Relaxed point defects in HfSn2O6 (Cmmm)

Each is one defect in a periodic cell, named by the atoms that it adds and removes. Nearby atoms may have rearranged, and its site needn't be the most stable one. Unless it was free, the lattice is the bulk crystal's, which may come from another functional.

Hf in place of one O atom (Hf13O71Sn24, charge +1, atomic moments summing to 0.8 μB), loosely relaxed in r2SCAN:
108
Lattice="3.3871 -10.1653 3.205 6.7742 0 9.6149 -6.7742 0 9.6149" pbc="T T T"
Hf 1.99 -4.999 3.206
O -0.034 -2.093 3.209
O 1.191 -6.594 4.639
Sn 3.54 -6.78 4.766
O 1.924 -3.643 4.819
O -1.315 -0.02 4.805
Sn -0.12 -3.321 4.869
Hf 3.373 -10.151 6.403
O 3.362 -8.069 6.36
Sn 0.01 -6.763 6.392
O -0.117 -4.71 6.426
Sn 3.338 -3.409 6.413
O 0 -2.052 6.441
O -3.41 -1.322 6.388
O 3.265 -1.34 6.37
O 3.465 -5.442 6.46
Hf -0.001 -10.14 8.011
O 4.699 -10.13 7.998
Hf 6.773 -10.121 8.023
O -1.294 -6.842 8.001
O 1.339 -6.766 7.968
Sn 3.413 -6.765 8
O 5.477 -6.845 8.022
Sn -0.035 -3.402 8.023
O 2.038 -3.428 7.993
O -2.093 -3.321 8.01
O 4.681 -3.327 8.012
Hf 3.397 -0.083 7.994
O 5.464 -0.071 8.006
Hf -3.377 -0.029 8.014
O -1.303 -0.025 8.03
Hf 3.387 -10.134 9.619
O 0.047 -8.854 9.621
O 3.328 -8.073 9.596
Sn 0.048 -6.794 9.581
Sn 6.784 -6.771 9.635
O 3.387 -5.45 9.607
O -3.314 -5.444 9.567
O 0.033 -4.735 9.596
O 6.65 -4.729 9.603
Sn -3.436 -3.406 9.609
Sn 3.356 -3.408 9.585
O 0.151 -2.067 9.579
O 6.792 -2.108 9.581
O 3.345 -1.36 9.617
O -3.494 -1.338 9.632
Hf -6.746 -0.038 9.607
Hf 0.036 -0.004 9.613
O 6.84 -8.834 9.668
O -1.922 -3.168 10.958
O -2.051 -10.158 11.207
O 4.713 -10.113 11.197
Sn -3.24 -6.8 11.247
O -1.211 -6.818 11.199
Sn 3.344 -6.761 11.205
O 5.376 -6.831 11.158
O 1.334 -6.732 11.216
O -4.848 -3.646 11.208
Sn 0.082 -3.399 11.169
O 2.089 -3.419 11.234
O 4.649 -3.365 11.208
Sn 6.652 -3.344 11.168
Hf 3.391 -0.066 11.234
O 5.459 -0.069 11.201
O -5.449 -0.043 11.248
O -1.307 -0.007 11.188
O 1.316 -0.014 11.255
O 7.973 -6.593 11.391
O 0.048 -8.853 12.81
O 6.746 -8.929 12.817
O -3.298 -8.213 12.82
O 3.418 -8.071 12.823
Sn 6.477 -6.956 12.822
Sn 0.047 -6.79 12.816
O 3.431 -5.452 12.819
O -0.108 -4.697 12.819
O 6.68 -4.716 12.825
Sn 3.386 -3.395 12.826
Sn -2.739 -3.23 12.823
O -0.115 -2.113 12.822
O -3.297 -1.277 12.837
O 3.374 -1.339 12.846
Hf 0.003 -10.154 14.411
O -1.208 -6.837 14.437
Sn 3.343 -6.758 14.44
O 1.332 -6.733 14.42
O 2.086 -3.43 14.411
O 4.653 -3.378 14.437
O 5.374 -6.839 14.486
Sn 0.08 -3.402 14.467
O -1.315 -0.011 14.456
O -1.922 -3.18 14.686
Hf 3.35 -10.153 16.028
O 0.043 -8.837 16.023
O 6.841 -8.835 15.978
O 3.321 -8.086 16.04
O 3.388 -5.445 16.033
O 0.027 -4.742 16.039
Hf 0.023 -0.014 16.031
Sn 0.047 -6.79 16.059
Sn 3.358 -3.384 16.052
O 0.149 -2.078 16.057
O 4.701 -10.147 17.601
Sn 3.412 -6.767 17.635
Sn -0.032 -3.425 17.614
O 2.042 -3.433 17.638
O 1.338 -6.767 17.673
O 3.382 -8.075 19.267

Hf in place of one O atom (Hf13O71Sn24, charge +5, atomic moments summing to 0.6 μB), loosely relaxed in r2SCAN:
108
Lattice="3.3871 -10.1653 3.205 6.7742 0 9.6149 -6.7742 0 9.6149" pbc="T T T"
Hf 1.41 -5.474 3.213
O 0.118 -2.044 3.22
O 2.056 -3.746 4.6
O 1.436 -6.647 4.792
O -1.233 -0.024 4.845
Sn 3.533 -6.885 4.905
Sn -0.128 -3.247 4.86
Sn 0.005 -6.793 6.343
O -0.051 -4.707 6.327
O 3.332 -1.374 6.288
Hf 3.491 -10.149 6.45
O 3.508 -5.48 6.418
Sn 3.392 -3.45 6.39
O -3.427 -1.281 6.397
O 3.394 -8.103 6.471
O 0.124 -2.032 6.459
Hf 0.073 -10.094 8.024
O -1.296 -6.824 7.957
Sn 3.398 -6.755 8.038
O 1.329 -6.731 7.958
Sn -0.01 -3.465 7.989
O 2.061 -3.446 7.956
O -2.069 -3.314 8.015
O 4.695 -3.28 8.003
Hf 3.543 -0.212 7.952
O 5.545 -0.086 7.984
Hf -3.364 -0.025 8.01
O -1.273 -0.047 7.995
O 4.772 -10.069 8.055
O 5.473 -6.822 8.069
Hf 3.467 -10.076 9.634
O 0.057 -8.828 9.643
O 3.316 -8.034 9.645
Sn 0.016 -6.78 9.561
O -3.285 -5.473 9.606
O 3.436 -5.403 9.581
O -0.036 -4.731 9.599
Sn -3.381 -3.421 9.62
Sn 3.344 -3.39 9.589
O 0.055 -2.135 9.609
O 6.878 -2.052 9.609
O 3.327 -1.375 9.608
Hf -0.11 -0.166 9.617
O 6.88 -8.844 9.724
Sn 6.773 -6.766 9.687
O 6.7 -4.687 9.687
O -3.416 -1.334 9.69
Sn -3.253 -6.912 11.086
O -2.029 -10.093 11.219
O 5.379 -6.856 11.236
O -1.272 -6.762 11.216
O 1.292 -6.691 11.197
Sn 3.287 -6.628 11.173
O 8.209 -6.631 11.233
Sn 0.022 -3.45 11.221
O -2.074 -3.397 11.223
O 2.062 -3.444 11.213
Sn 6.643 -3.268 11.197
O 4.633 -3.234 11.221
O 5.558 -0.098 11.24
O -1.278 -0.019 11.236
Hf 3.55 -0.163 11.261
O 4.806 -9.892 11.381
O -4.722 -3.736 11.428
Hf -3.324 -10.154 12.809
O 7.116 -9.007 12.798
O 0.097 -8.815 12.778
Sn 5.416 -8.1 12.813
O -3.361 -8.021 12.808
O 3.384 -8.025 12.818
Sn 0.035 -6.761 12.814
O 3.386 -5.415 12.823
O -0.052 -4.711 12.833
O 6.495 -4.598 12.83
Sn 3.338 -3.369 12.84
Sn -3.266 -3.113 12.817
O 0.035 -2.059 12.779
O -3.445 -1.175 12.829
O 3.335 -1.321 12.878
O 4.804 -9.895 14.252
O -2.03 -10.038 14.414
Hf 0.025 -10.041 14.399
O 5.386 -6.869 14.402
O -1.258 -6.792 14.421
O 1.295 -6.717 14.436
O -2.072 -3.403 14.403
Sn 0.022 -3.387 14.411
O 2.057 -3.441 14.443
O 4.644 -3.287 14.446
O -1.247 -0.009 14.386
Sn 3.295 -6.62 14.486
O 6.895 -8.853 15.946
Hf 3.467 -10.106 16.016
O 0.06 -8.767 16.024
O 3.327 -8.041 16
O -0.05 -4.696 16.034
O 0.052 -2.101 16.018
Hf 0.099 -0.061 15.981
Sn 0.026 -6.722 16.084
O 3.407 -5.38 16.069
Sn 3.348 -3.325 16.055
O 4.769 -10.115 17.587
Hf 0.078 -10.002 17.644
Sn 3.403 -6.752 17.6
Sn -0.013 -3.416 17.635
O 1.326 -6.725 17.695
O 2.056 -3.405 17.679
O 3.408 -8.137 19.148

Sn in place of one O atom (Hf12O71Sn25, charge +2), loosely relaxed in r2SCAN:
108
Lattice="3.3871 -10.1653 3.205 6.7742 0 9.6149 -6.7742 0 9.6149" pbc="T T T"
Sn 2.46 -4.659 3.214
O -0.032 -2.135 3.21
Hf -0.04 -0.051 3.218
O 1.278 -6.822 4.81
O -1.347 -0.028 4.816
O 1.279 -0.002 4.811
Sn 3.374 -6.912 4.866
O 1.986 -3.516 4.904
Sn -0.05 -3.377 4.868
Sn -0.04 -6.798 6.42
O 3.383 -5.491 6.405
O -0.065 -4.739 6.423
Sn 3.37 -3.403 6.436
O -0.021 -2.072 6.433
O -3.411 -1.335 6.404
O 3.318 -1.318 6.365
O 3.37 -8.136 6.458
Hf 6.718 -10.047 8.047
O -1.35 -6.797 8.017
O 1.299 -6.824 7.998
Sn 3.363 -6.764 8.036
O 5.431 -6.79 8.022
O -2.071 -3.386 8.004
Sn -0.002 -3.417 8.002
O 2.075 -3.423 8.011
O 4.711 -3.385 8.022
Hf 3.358 -0.075 8.007
Hf -3.415 -0.031 8.009
O -1.343 -0.022 8.032
O 5.439 -0.035 7.994
Hf 3.353 -10.154 9.629
O -0.043 -8.859 9.619
O 3.358 -8.081 9.631
Sn -0.011 -6.807 9.602
Sn 6.748 -6.774 9.622
O -3.399 -5.489 9.639
O 3.37 -5.454 9.63
O 0.089 -4.761 9.563
O 6.706 -4.734 9.612
Sn -3.411 -3.396 9.59
Sn 3.397 -3.409 9.602
O 0.153 -2.082 9.566
O 6.763 -2.095 9.598
O 3.381 -1.359 9.624
O -3.479 -1.309 9.64
Hf 6.745 -0.051 9.605
Hf -0.007 -0.022 9.611
O 6.758 -8.821 9.681
O -1.871 -3.277 10.887
Sn -3.385 -6.947 11.136
O -4.792 -3.519 11.129
Sn 0.131 -3.449 11.122
O -2.102 -10.134 11.216
O 4.683 -10.145 11.209
O 1.292 -6.756 11.213
Sn 3.361 -6.772 11.226
O 8.081 -6.775 11.243
O -1.352 -6.718 11.225
O 5.438 -6.74 11.238
O 2.122 -3.367 11.244
O 4.711 -3.435 11.222
Sn 6.725 -3.388 11.179
O -1.355 -0.001 11.194
Hf 3.357 -0.047 11.234
O 5.435 -0.021 11.215
O 1.278 -0.064 11.255
O 6.736 -8.911 12.822
O -0.033 -8.807 12.772
O -3.387 -8.12 12.811
O 3.384 -8.088 12.826
Sn 6.7 -6.897 12.831
Sn -0.007 -6.759 12.807
O 3.37 -5.446 12.814
O 7.024 -4.754 12.832
O -0.03 -4.68 12.81
Sn 3.436 -3.394 12.823
Sn -2.411 -2.85 12.814
O -0.317 -2.144 12.816
O 3.412 -1.347 12.834
O -3.367 -1.127 12.819
O -2.115 -10.155 14.429
Hf -0.055 -10.063 14.38
O 1.285 -6.753 14.411
Sn 3.349 -6.753 14.409
O 5.422 -6.763 14.418
O -1.352 -6.726 14.394
O 2.121 -3.379 14.399
O 4.709 -3.44 14.424
O 1.276 -0.077 14.372
O -1.357 -0.019 14.431
Hf 3.355 -0.001 14.421
Sn 0.132 -3.455 14.495
O -1.869 -3.303 14.74
Hf 3.326 -10.103 16.018
O 6.73 -8.865 16.013
O -0.049 -8.777 16.011
O 3.342 -8.073 16.012
Sn -0.021 -6.766 16.034
O 3.365 -5.446 16.01
Sn 3.398 -3.388 16.041
Hf -0.01 -0.073 16.01
O 0.09 -4.751 16.067
O 0.155 -2.106 16.068
O 1.299 -6.802 17.647
Sn 3.358 -6.741 17.61
Sn -0.001 -3.433 17.638
O 2.07 -3.435 17.628
O 3.386 -8.146 19.154

Sn in place of one O atom (Hf12O71Sn25, charge +4), loosely relaxed in r2SCAN:
108
Lattice="3.3871 -10.1653 3.205 6.7742 0 9.6149 -6.7742 0 9.6149" pbc="T T T"
O 0.057 -2.073 3.159
O 1.317 -6.823 4.807
Sn 0.005 -3.376 4.813
O 2.084 -3.436 4.818
Sn 3.3 -6.538 4.939
Hf 3.399 -10.14 6.416
O 3.425 -8.03 6.376
Sn -0.016 -6.759 6.428
O 0.029 -4.708 6.419
Sn 3.387 -3.311 6.435
O 0.009 -2.07 6.407
O -3.446 -1.322 6.379
O 3.359 -1.282 6.393
Hf -0.012 -0.005 6.392
O 3.378 -5.368 6.524
Hf -3.354 -0.109 7.946
O 2.071 -10.132 7.983
O 4.687 -10.136 8.009
Hf 6.763 -10.128 8.028
O -1.33 -6.781 8.023
O 1.316 -6.816 8.017
O 5.451 -6.787 7.99
Sn 0.009 -3.399 8.015
O 4.74 -3.384 8.004
O -2.07 -3.323 7.987
O 1.273 -0.025 8.032
Sn 3.384 -6.78 8.059
O 2.091 -3.275 8.06
O -3.372 -5.393 9.509
O 6.728 -8.845 9.625
O 3.406 -8.092 9.638
Sn -0.012 -6.793 9.603
Sn 6.758 -6.818 9.601
O 3.404 -5.443 9.622
O 6.805 -4.797 9.611
O -0.027 -4.724 9.635
Sn -3.378 -3.35 9.586
Sn 3.445 -3.385 9.624
O 6.778 -2.296 9.618
O -0.048 -2.059 9.597
O -3.413 -1.306 9.613
O 3.745 -1.272 9.623
Hf 6.239 -0.487 9.614
O -0.076 -8.859 9.66
O 8.774 -10.102 11.128
Sn -3.473 -6.556 11.1
Hf 6.683 -10.151 11.208
O 2.026 -10.146 11.207
O 1.344 -6.778 11.162
Sn 3.428 -6.751 11.213
O 5.474 -6.77 11.226
O 8.088 -6.81 11.238
O -4.687 -3.462 11.208
O -2.082 -3.384 11.218
O 4.735 -3.429 11.246
Sn 0.007 -3.342 11.192
O 2.089 -3.292 11.186
O 1.273 -0.028 11.188
O -1.339 -6.844 11.328
Sn 6.796 -3.546 11.266
Hf -3.349 -0.096 11.253
O -2.186 -10.09 11.421
Hf 3.342 -10.148 12.812
O 6.752 -8.853 12.82
O -0.101 -8.785 12.812
Sn -2.108 -8.446 12.817
O 3.364 -8.07 12.813
Sn 6.752 -6.806 12.834
Sn 0.242 -6.594 12.811
O -3.41 -5.463 12.825
O 3.315 -5.442 12.812
O 0.019 -4.625 12.811
Sn -3.388 -3.364 12.827
Sn 3.379 -3.364 12.817
O -0.031 -2.042 12.81
O -3.456 -1.314 12.83
O 3.361 -1.297 12.83
O 6.804 -4.756 12.88
O -2.182 -10.084 14.209
O -1.347 -6.859 14.298
O 2.027 -10.146 14.421
Sn 3.424 -6.751 14.41
O 5.467 -6.778 14.43
O -2.073 -3.387 14.427
O 2.062 -3.38 14.417
O 4.711 -3.374 14.407
Sn 0.003 -3.316 14.428
Hf 6.688 -10.14 14.459
O 8.78 -10.103 14.51
O 1.342 -6.807 14.458
O -0.033 -4.767 15.936
Hf 3.38 -10.145 16.035
O -0.079 -8.87 15.972
O 6.725 -8.824 16.021
O 3.396 -8.086 15.991
Sn -0.013 -6.825 16.017
O 3.399 -5.455 16.007
Sn 3.39 -3.406 16.002
O 0.022 -2.062 16.08
O 2.065 -10.128 17.647
O 4.682 -10.137 17.627
Hf 6.764 -10.132 17.603
O 1.312 -6.828 17.611
Sn 3.381 -6.783 17.574
Sn 0.02 -3.556 17.573
O 2.067 -3.392 17.605
Hf 3.395 -10.129 19.219
O 3.409 -8.033 19.258

Sn in place of one O atom (Hf12O71Sn25, charge +6), loosely relaxed in r2SCAN:
108
Lattice="3.3871 -10.1653 3.205 6.7742 0 9.6149 -6.7742 0 9.6149" pbc="T T T"
Sn 2.045 -4.629 3.191
O -0.061 -2.052 3.218
O 1.406 -6.506 4.669
Sn 3.529 -6.879 4.833
O 1.979 -3.386 4.763
O -1.334 -0.004 4.809
Sn -0.143 -3.264 4.883
O 3.538 -5.429 6.336
Sn 3.362 -3.336 6.331
O -3.444 -1.323 6.335
O 3.307 -1.209 6.3
Hf 3.339 -10.151 6.423
O 3.357 -8.084 6.434
Sn 0.034 -6.711 6.4
O -0.078 -4.664 6.4
O -0.024 -2.014 6.455
O 4.681 -3.265 7.943
Hf -3.389 -0.098 7.935
Hf 0 -10.108 7.992
O 4.704 -10.131 8.005
O 5.527 -6.985 8.047
O -1.294 -6.815 8.001
O 1.364 -6.723 7.963
Sn 3.437 -6.723 8.002
Sn -0.025 -3.378 8.011
O 2.061 -3.371 7.95
O 5.444 -0.071 8
O -1.331 -0.043 8.023
O -2.107 -3.272 8.073
Hf 3.386 -0.13 8.076
Hf 6.644 -9.731 8.252
Hf 0.023 -0.025 9.544
Hf 3.329 -10.108 9.617
O 0.041 -8.864 9.622
O 3.377 -8.057 9.614
Sn 0.061 -6.807 9.571
O 3.491 -5.437 9.587
O -0.042 -4.737 9.561
O 6.686 -4.639 9.62
Sn 3.369 -3.408 9.561
O 0.043 -2.084 9.637
O 6.758 -2.046 9.571
Hf 6.724 -0.013 9.608
Sn 6.825 -6.638 9.674
O -3.341 -5.413 9.696
Sn -3.418 -3.32 9.688
O 3.333 -1.351 9.665
O -3.481 -1.221 9.714
O 6.904 -8.698 9.868
Sn 0.094 -3.501 11.142
O -2.104 -10.157 11.182
O 4.684 -10.141 11.232
Sn -3.246 -6.894 11.172
O -1.238 -6.802 11.172
Sn 3.403 -6.753 11.213
O 1.362 -6.653 11.172
O 5.482 -6.742 11.231
O 2.089 -3.438 11.199
O 4.64 -3.335 11.208
Sn 6.624 -3.257 11.17
Hf 3.388 -0.026 11.247
O 5.447 -0.028 11.218
O -4.81 -3.366 11.259
O -2.039 -3.206 11.284
O 8.195 -6.451 11.396
O -1.556 -0.302 11.491
O 0.095 -8.759 12.61
O 6.818 -8.902 12.819
O -3.392 -8.132 12.806
Sn 6.678 -6.911 12.836
Sn 0.073 -6.711 12.763
O -3.044 -5.567 12.831
O 3.436 -5.436 12.806
O -0.023 -4.692 12.825
O 6.786 -4.663 12.83
Sn 3.36 -3.373 12.819
O 0.034 -2.097 12.818
Sn -1.975 -1.926 12.826
O 3.296 -1.306 12.839
O 3.346 -8.097 12.851
Hf -0.141 -9.773 14.216
O -1.54 -0.295 14.182
O -2.083 -10.15 14.445
O 4.646 -10.109 14.405
O -1.203 -7.063 14.401
O 1.332 -6.784 14.422
O 5.471 -6.791 14.445
Sn 3.395 -6.698 14.411
O 2.088 -3.458 14.435
O 4.642 -3.363 14.427
O -2.028 -3.204 14.365
Sn 0.099 -3.493 14.475
Hf 3.526 -9.957 16.02
O 0.026 -8.901 16.04
O 6.807 -8.8 15.98
O 3.326 -8.011 16.034
O 3.403 -5.418 16.04
O 0.054 -2.103 15.99
Sn 0.057 -6.792 16.05
O -0.075 -4.757 16.052
Sn 3.373 -3.375 16.067
Hf 0.004 -0.059 16.069
O 4.644 -10.1 17.639
Sn -0.023 -3.378 17.613
O 1.345 -6.775 17.677
Sn 3.43 -6.672 17.657
O 2.049 -3.371 17.673
O 3.308 -8.122 19.177

Sn in place of one O atom (Hf12O71Sn25, charge +3, atomic moments summing to 0.8 μB), loosely relaxed in r2SCAN:
108
Lattice="3.3871 -10.1653 3.205 6.7742 0 9.6149 -6.7742 0 9.6149" pbc="T T T"
Sn 2.364 -4.718 3.206
O -0.038 -2.126 3.21
Hf -0.039 -0.049 3.224
O 1.319 -6.761 4.774
O 2.014 -3.477 4.839
O -1.346 -0.028 4.819
Sn 3.41 -6.925 4.898
Sn -0.051 -3.356 4.869
O 3.344 -1.325 6.35
Sn -0.014 -6.787 6.416
O 3.369 -5.491 6.404
O -0.027 -4.727 6.412
Sn 3.354 -3.406 6.428
O -0.019 -2.07 6.439
O -3.409 -1.337 6.398
O 3.379 -8.138 6.481
O 4.666 -10.162 8.026
O -1.337 -6.788 8.008
O 1.311 -6.824 7.999
Sn 3.375 -6.76 8.05
O 5.445 -6.782 8.028
O -2.077 -3.397 8.018
Sn -0.008 -3.416 8.007
O 2.068 -3.404 8.012
O 4.705 -3.395 8.006
Hf 3.354 -0.087 8.009
Hf -3.419 -0.046 8.003
O -1.348 -0.021 8.036
O 1.292 -0.004 8.015
O 5.438 -0.016 7.993
Hf 6.712 -10.02 8.058
Hf 3.347 -10.149 9.634
O -0.042 -8.864 9.624
O 3.367 -8.08 9.639
Sn -0.001 -6.815 9.597
Sn 6.766 -6.759 9.628
O -3.415 -5.491 9.635
O 3.373 -5.45 9.636
O 0.081 -4.766 9.561
O 6.744 -4.714 9.622
Sn -3.423 -3.401 9.595
Sn 3.398 -3.408 9.6
O 0.08 -2.099 9.596
O 6.766 -2.077 9.593
O 3.393 -1.362 9.624
Hf -0.019 -0.026 9.616
Hf 6.737 -0.032 9.602
O 6.768 -8.814 9.695
O -3.458 -1.322 9.657
O -1.925 -3.419 10.982
Sn -3.36 -6.956 11.107
Sn 0.129 -3.477 11.128
O -2.109 -10.142 11.209
O 1.298 -6.757 11.211
Sn 3.366 -6.772 11.23
O -1.344 -6.72 11.22
O 5.448 -6.737 11.23
O -4.765 -3.477 11.189
O 2.119 -3.362 11.242
O 4.712 -3.43 11.219
Sn 6.721 -3.36 11.176
O 1.279 -0.069 11.249
Hf 3.36 -0.052 11.234
O -1.366 -0.022 11.212
O 5.438 -0.004 11.216
O 8.112 -6.723 11.272
O 6.744 -8.916 12.818
O -0.039 -8.814 12.764
O -3.378 -8.073 12.812
O 3.391 -8.091 12.831
Sn 6.685 -6.913 12.828
Sn 0.004 -6.77 12.804
O 3.38 -5.446 12.814
O -0.014 -4.695 12.811
O 7.001 -4.749 12.829
Sn 3.437 -3.391 12.823
Sn -2.394 -2.777 12.82
O -0.334 -2.152 12.816
O 3.413 -1.344 12.835
O -3.44 -1.139 12.824
O -2.119 -10.131 14.423
Hf -0.063 -10.047 14.373
O 1.291 -6.76 14.412
O 5.438 -6.763 14.426
O -1.338 -6.729 14.398
Sn 3.357 -6.75 14.408
O 2.117 -3.376 14.4
O 4.71 -3.439 14.426
O 1.277 -0.079 14.375
O -1.367 -0.039 14.41
Sn 0.131 -3.48 14.489
O -1.921 -3.435 14.652
Hf 3.342 -10.092 16.016
O 6.747 -8.854 16.003
O -0.045 -8.78 16.012
O 3.349 -8.071 16.007
Sn -0.003 -6.767 16.04
O 3.364 -5.44 16.005
Sn 3.398 -3.385 16.04
O 0.084 -2.12 16.039
Hf -0.023 -0.08 16.001
O 0.081 -4.751 16.07
Hf 6.746 -10.161 17.623
Sn 3.372 -6.735 17.596
Sn -0.008 -3.423 17.634
O 2.061 -3.413 17.626
O 1.31 -6.805 17.651
O 3.386 -8.153 19.132

Sn in place of one O atom (Hf12O71Sn25, charge +5, atomic moments summing to 0.8 μB), loosely relaxed in r2SCAN:
108
Lattice="3.3871 -10.1653 3.205 6.7742 0 9.6149 -6.7742 0 9.6149" pbc="T T T"
Sn 2.029 -4.634 3.197
O -0.061 -2.062 3.215
O 1.405 -6.506 4.664
Sn 3.527 -6.878 4.835
O 1.968 -3.4 4.774
O -1.313 -0.004 4.813
Sn -0.153 -3.263 4.886
O 3.507 -5.437 6.343
Sn 3.367 -3.35 6.344
O -3.421 -1.321 6.347
O 3.329 -1.235 6.312
Hf 3.367 -10.154 6.424
O 3.364 -8.086 6.436
Sn 0.039 -6.713 6.401
O -0.074 -4.666 6.399
O -0.029 -2.017 6.458
Hf -3.401 -0.079 7.938
Hf 0.016 -10.11 7.995
O 4.723 -10.135 8.009
O 5.518 -6.925 8.037
O -1.287 -6.801 8.002
O 1.364 -6.722 7.968
Sn 3.436 -6.721 8.005
Sn -0.029 -3.382 8.017
O 2.055 -3.372 7.953
O 4.677 -3.298 7.96
O 5.444 -0.052 8
O -1.331 -0.021 8.024
O -2.109 -3.306 8.057
Hf 3.371 -0.122 8.073
Hf 6.697 -9.793 8.219
Hf 3.357 -10.106 9.637
O 0.044 -8.853 9.619
O 3.388 -8.052 9.612
Sn 0.062 -6.798 9.578
O 3.464 -5.434 9.598
O -0.024 -4.733 9.573
O 6.687 -4.648 9.621
Sn 3.352 -3.403 9.57
O 0.033 -2.082 9.627
O 6.754 -2.049 9.57
Hf -0.021 -0.018 9.6
Hf 6.749 -0.012 9.594
Sn 6.822 -6.654 9.661
O -3.347 -5.427 9.685
Sn -3.414 -3.34 9.675
O 3.357 -1.351 9.658
O -3.457 -1.247 9.698
O 6.881 -8.718 9.826
O -2.099 -10.153 11.176
O 4.686 -10.146 11.247
Sn -3.248 -6.892 11.172
O -1.237 -6.8 11.181
Sn 3.402 -6.753 11.216
O 1.361 -6.679 11.183
O 5.481 -6.745 11.223
Sn 0.055 -3.475 11.155
O -4.818 -3.39 11.25
O 2.063 -3.401 11.209
O 4.63 -3.35 11.212
O -2.04 -3.26 11.245
Sn 6.616 -3.262 11.164
Hf 3.404 -0.029 11.247
O 5.467 -0.027 11.218
O 8.185 -6.471 11.384
O -1.425 -0.16 11.353
O 0.071 -8.77 12.653
O 6.827 -8.899 12.819
O -3.387 -8.126 12.809
O 3.376 -8.082 12.844
Sn 6.676 -6.913 12.83
Sn 0.071 -6.715 12.777
O -3.058 -5.564 12.826
O 3.426 -5.431 12.809
O 0 -4.69 12.823
O 6.773 -4.67 12.828
Sn 3.344 -3.371 12.821
O -0.122 -2.079 12.816
Sn -2.197 -1.982 12.822
O 3.329 -1.306 12.841
Hf -0.084 -9.838 14.243
O -1.431 -0.168 14.287
O -2.063 -10.147 14.442
O 4.683 -10.129 14.411
O -1.212 -6.99 14.41
O 1.338 -6.782 14.422
O 5.477 -6.782 14.443
Sn 3.396 -6.707 14.413
O 2.061 -3.415 14.428
O 4.632 -3.375 14.428
O -2.033 -3.256 14.395
Sn 0.059 -3.469 14.465
Hf 3.509 -9.992 16.021
O 0.044 -8.884 16.036
O 6.83 -8.796 15.979
O 3.361 -8.017 16.032
Sn 0.059 -6.781 16.047
O 3.392 -5.418 16.033
O -0.052 -4.746 16.047
O 0.041 -2.099 16.002
Hf -0.024 -0.052 16.027
Sn 3.353 -3.373 16.063
O 4.678 -10.122 17.634
Sn 3.432 -6.683 17.646
Sn -0.028 -3.383 17.611
O 1.347 -6.768 17.673
O 2.044 -3.376 17.673
O 3.328 -8.112 19.179
